Relaxed surfaces of CdIn2SnAs4 (I-42m)

Miller indices refer to the conventional cell with roughly a = 6.1 Å, c = 12.1 Å. A slab's termination, or an adsorbate's site, needn't be the most stable one. Unless it was free, the lattice is the bulk crystal's, which may come from another functional.

A (110) slab (12 As, 3 Cd, 6 In and 3 Sn atoms), relaxed in r2SCAN+rVV10 with the first 8 atoms held:
24
Lattice="7.4137 0 0 -2.3929 7.0169 0 0 0 25.1825" pbc="T T F"
In 3.707 0 11.521
As 6.194 0.872 11.504
In -1.196 3.508 11.521
As 1.291 4.381 11.539
Cd 0 0 13.678
As 2.485 0.896 13.678
Sn 2.51 3.508 13.678
As 4.975 4.376 13.678
As 1.418 4.29 6.786
As 6.332 0.774 7.091
In -0.807 3.352 7.682
In 1.588 6.698 7.682
Cd 2.369 3.609 9.193
Sn -2.383 7.01 9.343
As 2.455 0.94 9.387
As 4.924 4.39 9.387
As 1.283 4.387 15.805
In 3.656 0.009 15.899
As 6.149 0.905 15.854
In 6.192 3.553 15.899
Cd 2.884 3.241 17.539
Sn -2.053 6.774 17.511
As 2.6 0.713 18.231
As 5.185 4.326 18.231

A (102) slab (20 As, 5 Cd, 10 In and 5 Sn atoms), relaxed in r2SCAN+rVV10:
40
Lattice="6.101 0 0 0 17.155 0 0 0 22.9854" pbc="T T F"
As 4.739 8.607 6.842
As 4.55 12.875 6.888
As 4.73 4.168 6.974
As 4.605 17.033 7.07
Cd 3.457 6.43 7.519
In 3.347 2.104 7.737
In 3.386 10.64 7.653
Sn 3.326 14.906 7.788
As 1.404 6.39 9.199
In 5.9 8.511 9.196
Cd 5.878 12.775 9.245
Sn 5.984 4.265 9.25
As 1.376 10.66 9.339
As 1.369 2.1 9.405
In 6.001 17.076 9.36
As 1.385 14.898 9.469
In 2.929 6.401 11.342
As 4.501 4.256 11.438
Cd 3 2.068 11.493
As 4.468 8.545 11.463
Sn 2.876 10.646 11.493
As 4.468 12.746 11.522
As 4.501 17.036 11.548
In 2.929 14.89 11.643
As 1.385 6.394 13.517
As 1.369 2.036 13.581
In 6.001 4.216 13.625
As 1.376 10.632 13.646
Cd 5.878 8.516 13.74
Sn 5.984 17.026 13.735
In 5.9 12.78 13.789
As 1.404 14.902 13.786
In 3.347 2.032 15.248
Sn 3.326 6.386 15.198
In 3.386 10.652 15.332
Cd 3.457 14.862 15.467
As 4.605 4.258 15.915
As 4.73 17.124 16.011
As 4.55 8.416 16.098
As 4.739 12.685 16.143

A (103) slab (32 As, 8 Cd, 16 In and 8 Sn atoms), relaxed in r2SCAN+rVV10:
64
Lattice="6.101 0 0 0 21.9181 0 0 0 27.806" pbc="T T F"
As 1.551 5.402 7.33
Sn 0.755 2.924 7.753
As 3.654 15.466 8.098
As 1.878 9.649 8.185
As 4.597 20.175 8.218
In 0.432 7.469 8.476
In 3.172 18.005 8.752
As 4.52 2.78 9.007
Cd 3.286 0.37 9.066
Cd 0.595 11.678 9.189
As 1.802 14.182 9.283
In 3.094 4.98 9.442
In 5.783 15.713 9.834
As 4.546 7.111 10.106
As 1.135 17.898 10.348
Sn 3.135 9.304 10.448
Sn 5.875 20.096 10.506
As 1.35 0.263 10.858
As 4.633 11.446 10.92
In 5.99 2.454 11.221
In 2.965 13.486 11.549
As 1.524 4.535 11.568
As 4.523 15.489 12.125
Cd 0.084 6.674 12.155
Cd 2.856 17.547 12.362
As 1.602 8.82 12.56
As 4.396 19.691 12.645
In 2.841 21.783 13.024
In 6.067 10.834 13.076
As 4.446 1.976 13.295
As 1.483 12.918 13.638
Sn 3.018 4.124 13.664
Sn 6.068 15.008 14.142
As 4.533 6.214 14.168
As 1.396 17.157 14.511
In 3.016 8.299 14.73
In 5.891 19.268 14.782
As 4.652 10.312 15.246
As 1.346 21.359 15.161
Cd 5.906 1.586 15.444
As 1.473 3.643 15.681
Cd 3.134 12.459 15.651
As 4.574 14.597 16.239
In 6.016 5.646 16.257
In 2.94 16.679 16.585
As 1.582 7.686 16.886
As 4.4 18.869 16.948
Sn 2.825 20.955 17.3
Sn 0.084 9.829 17.358
As 4.185 1.234 17.458
As 1.496 12.021 17.7
In 2.732 3.42 17.972
In 0.043 14.153 18.364
As 4.853 4.951 18.523
Cd 3.645 7.455 18.617
Cd 0.236 18.763 18.74
As 1.47 16.352 18.799
In 0.122 1.127 19.054
In 3.482 11.663 19.33
As 4.928 9.484 19.621
As 1.547 20.876 19.588
As 0.603 3.666 19.708
Sn 3.805 16.208 20.053
As 4.602 13.731 20.476

A (211) slab (16 As, 4 Cd, 8 In and 4 Sn atoms), relaxed in r2SCAN+rVV10 with the first 12 atoms held:
32
Lattice="7.4137 0 0 -0.1174 11.3751 0 0 0 24.6743" pbc="T T F"
As 4.878 5.664 10.492
Cd 2.393 6.493 10.831
As 3.684 1.628 11.15
In 1.196 2.428 11.497
As 2.347 8.936 11.833
Sn 7.296 9.739 12.162
As 1.174 4.861 12.512
In 6.1 5.675 12.827
As 7.388 0.781 13.153
Cd 4.903 1.61 13.492
As 6.077 8.12 13.811
In 3.589 8.921 14.158
As 3.483 2.485 7.286
As 2.946 0.051 7.55
In 1.506 4.041 8.152
As 1.529 6.619 8.226
Cd 0.458 11.259 8.581
As 7.25 2.363 9.207
In 6.673 7.12 9.272
Sn 4.818 3.212 9.475
As 6.125 9.685 9.788
In 3.536 10.62 10.014
As 4.69 4.135 14.397
Sn 2.24 5.06 14.903
As 3.546 11.33 15.175
In 1.243 0.918 15.537
Cd 0.296 8.532 15.837
As 2.607 7.347 16.057
In 6.258 3.377 16.27
As 1.379 3.342 16.7
Sn 5.52 0.628 16.808
As 0.046 10.644 17.371
